Relaxed structures: Gd2ZrO5

Films of Gd2ZrO5 with (001) faces were cut to different thicknesses. Each has the bulk's composition, and bare surfaces. Indices refer to the conventional cell of the ordered crystal (Cmcm). The in-plane lattice was held at the bulk's, and all atoms relaxed.

The (001) surface of Gd2ZrO5 (Cmcm), 5.4 Å film, spin-polarized, relaxed in PBEsol:
8
Lattice="6.0324 0.0001 0 -1.4004 3.8644 0 0 0 16.9864" pbc="T T F"
Gd 1.476 0.535 6.7
O 1.465 2.717 6.777
O 4.193 3.706 7.114
O 2.809 1.018 8.493
Zr 2.841 3.215 8.493
O 4.193 3.706 9.872
O 1.465 2.717 10.209
Gd 1.476 0.535 10.287

The (001) surface of Gd2ZrO5 (Cmcm), 10.9 Å film, spin-polarized, relaxed in PBEsol:
16
Lattice="6.0324 0.0001 0 -1.4004 3.8644 0 0 0 22.4334" pbc="T T F"
Gd 1.565 0.567 6.703
O 1.562 2.752 6.707
O 4.302 3.745 7.191
O 2.88 1.044 8.446
Zr 2.852 3.22 8.425
O 4.114 3.677 9.95
O 1.58 2.758 10.22
Gd 1.502 0.544 10.504
Gd 3.13 3.32 11.929
O 3.052 1.106 12.213
O 0.518 0.188 12.484
Zr 1.78 0.645 14.009
O 1.752 2.821 13.987
O 0.33 0.12 15.242
O 3.07 1.112 15.726
Gd 3.067 3.297 15.73

The (001) surface of Gd2ZrO5 (Cmcm), 16.3 Å film, spin-polarized, relaxed in PBEsol:
24
Lattice="6.0324 0.0001 0 -1.4004 3.8644 0 0 0 27.8805" pbc="T T F"
Gd 1.526 0.553 6.703
O 1.523 2.738 6.71
O 4.262 3.73 7.187
O 2.841 1.029 8.448
Zr 2.815 3.206 8.427
O 4.083 3.666 9.946
O 1.541 2.745 10.216
Gd 1.466 0.531 10.494
Gd 3.107 3.312 11.938
O 3.038 1.101 12.167
O 0.49 0.177 12.512
Zr 1.837 0.666 13.94
O 1.754 2.822 13.94
O 0.49 0.177 15.369
O 3.038 1.101 15.714
Gd 3.107 3.312 15.943
Gd 1.466 0.531 17.386
O 1.541 2.745 17.665
O 4.083 3.666 17.934
O 2.841 1.029 19.432
Zr 2.815 3.206 19.454
O 4.262 3.73 20.693
Gd 1.526 0.553 21.178
O 1.523 2.738 21.171
